Relaxed structures: P21/c XeF4(10-2) on Fm-3m Li2S(110)

1 cell of XeF4(10-2) on 2 of Li2S(110), with [010] along [001]; the film is strained by +0.2% and −2.2% in the plane and −0.4% along its normal. The learned potential PET-MAD placed the film on the substrate, for up to three pairs of terminations. DFT then relaxed up to 6 Å on each side of the interface, with the rest of the substrate held and the rest of the film rigid, and the same atoms of each slab alone.

The interface (48 F, 36 Li, 18 S and 12 Xe atoms), relaxed in r2SCAN+rVV10:
114
Lattice="0 5.6598 0 -8.0042 0 0 0 0 51.2" pbc="T T F"
S -8 0 6.71
S -3.998 0 6.71
Li -6.001 1.264 6.78
Li -1.999 1.264 6.78
Li -6.001 4.395 6.774
Li -1.998 4.395 6.774
S -6.002 2.831 8.639
S -2 2.831 8.639
Li -4.002 1.399 8.681
Li 0 1.399 8.681
Li -4.002 4.262 8.682
Li 0 4.262 8.682
S -8.003 0 10.687
S -4.001 0 10.687
Li -6.003 1.413 10.67
Li -2.001 1.413 10.67
Li -6.001 4.248 10.669
Li -1.999 4.248 10.669
Li -4.002 1.415 12.661
Li 0 1.415 12.661
S -6.003 2.83 12.661
S -2.001 2.83 12.661
Li -4.002 4.245 12.661
Li 0 4.245 12.661
S -4.002 0 14.662
S 0 0 14.662
Li -6.003 1.415 14.662
Li -2.001 1.415 14.662
Li -6.003 4.245 14.662
Li -2.001 4.245 14.662
Li -4.002 1.415 16.663
Li 0 1.415 16.663
S -6.003 2.83 16.663
S -2.001 2.83 16.663
Li -4.002 4.245 16.663
Li 0 4.245 16.663
Li -5.975 1.331 18.546
Li -2.045 4.25 18.601
S -4.047 0 18.685
S -7.997 0.071 18.692
Li -2.054 1.422 18.666
Li -6.028 4.296 18.71
S -1.953 2.836 20.484
Li -0.292 4.333 20.584
Li -0.101 1.532 20.849
Li -3.782 4.265 20.769
S -6.22 3.228 21.067
Li -3.552 1.361 21.328
S -6.374 5.078 22.106
F -3.345 5.379 22.068
F -3.914 2.344 22.808
S -0.111 5.428 23.005
Li -2.822 3.747 23.286
Li -3.536 0.664 23.701
Li -5.498 2.317 23.767
F -5.224 0.729 24.439
F -2.025 2.179 24.63
F -3.017 4.877 24.683
F -5.736 3.595 24.852
Li -4.758 4.937 25.355
Xe -0.044 5.174 25.677
Xe -3.127 2.327 26.366
F -0.229 2.288 27.331
F -4.69 5.265 27.379
F -0.114 5.095 27.838
F -4.237 2.439 28.002
F -2.497 0.399 28.912
F -6.372 1.51 29.095
Xe -0.069 2.414 29.283
Xe -4.199 5.198 29.33
F -1.854 3.252 29.499
F -5.896 4.366 29.813
F -4.337 2.306 30.798
F -0.337 5.382 30.796
F -7.675 2.516 31.215
F -3.667 5.099 31.202
F -6.011 0.468 32.176
F -2.027 1.466 32.19
Xe -3.703 2.398 32.661
Xe -7.703 5.232 32.653
F -5.371 3.344 33.118
F -1.402 4.346 33.119
F -7.739 2.306 34.107
F -3.74 5.382 34.104
F -3.073 2.516 34.524
F -7.069 5.099 34.51
F -1.41 0.468 35.485
F -5.429 1.466 35.498
Xe -7.105 2.398 35.969
Xe -3.101 5.232 35.962
F -0.77 3.344 36.427
F -4.804 4.346 36.428
F -3.137 2.306 37.415
F -7.142 5.382 37.413
F -6.475 2.516 37.832
F -2.467 5.099 37.819
F -4.87 0.377 38.905
F -0.877 1.632 38.89
Xe -2.642 2.408 39.331
Xe -6.641 5.266 39.326
F -4.397 3.197 39.753
F -0.395 4.482 39.755
F -6.852 2.348 40.887
F -2.846 5.317 40.888
F -2.155 2.493 41.259
F -6.153 5.172 41.254
F -0.58 0.288 42.424
F -4.588 1.711 42.413
Xe -6.394 2.403 42.816
Xe -2.39 5.253 42.818
F -0.179 3.131 43.25
F -4.181 4.531 43.258
F -5.91 2.419 44.711
F -1.915 5.214 44.714

The strained slab of P21/c XeF4(10-2) alone (48 F and 12 Xe atoms), relaxed in r2SCAN+rVV10:
60
Lattice="0 5.6598 0 -8.0042 0 0 0 0 34.56" pbc="T T F"
F -5.184 2.705 6.905
F -1.183 5.604 6.911
F -6.878 0.524 8.296
F -2.873 2.133 8.292
Xe -4.671 2.758 8.775
Xe -0.671 5.558 8.782
F -6.483 3.372 9.227
F -2.483 4.945 9.233
F -0.94 2.675 10.402
F -4.948 5.653 10.396
F -4.159 2.828 10.68
F -0.159 5.491 10.687
F -2.656 0.679 11.847
F -6.655 1.972 11.85
Xe -0.39 2.756 12.291
Xe -4.395 5.55 12.284
F -6.132 4.764 12.743
F -2.123 3.544 12.76
F -0.538 0.057 13.766
F -4.538 2.64 13.769
F -7.876 2.85 14.186
F -3.868 5.434 14.172
F -6.213 0.802 15.147
F -2.228 1.8 15.16
Xe -3.904 2.732 15.631
Xe -7.904 5.566 15.623
F -5.572 3.679 16.089
F -1.603 4.68 16.09
F -3.941 0.057 17.075
F -7.94 2.64 17.077
F -3.274 2.85 17.494
F -7.27 5.434 17.481
F -1.611 0.802 18.455
F -5.63 1.8 18.469
Xe -7.306 2.732 18.94
Xe -3.302 5.566 18.932
F -0.971 3.679 19.398
F -5.005 4.68 19.398
F -7.343 0.057 20.383
F -3.338 2.64 20.386
F -6.676 2.85 20.803
F -2.668 5.434 20.79
F -5.071 0.712 21.875
F -1.078 1.966 21.861
Xe -2.843 2.742 22.301
Xe -6.842 5.6 22.296
F -4.598 3.531 22.724
F -0.596 4.816 22.726
F -7.053 2.683 23.857
F -3.047 5.651 23.858
F -2.356 2.827 24.229
F -6.354 5.506 24.225
F -0.781 0.623 25.394
F -4.789 2.045 25.383
Xe -6.595 2.738 25.787
Xe -2.591 5.587 25.789
F -0.38 3.466 26.221
F -4.382 4.865 26.229
F -6.111 2.753 27.681
F -2.116 5.548 27.685
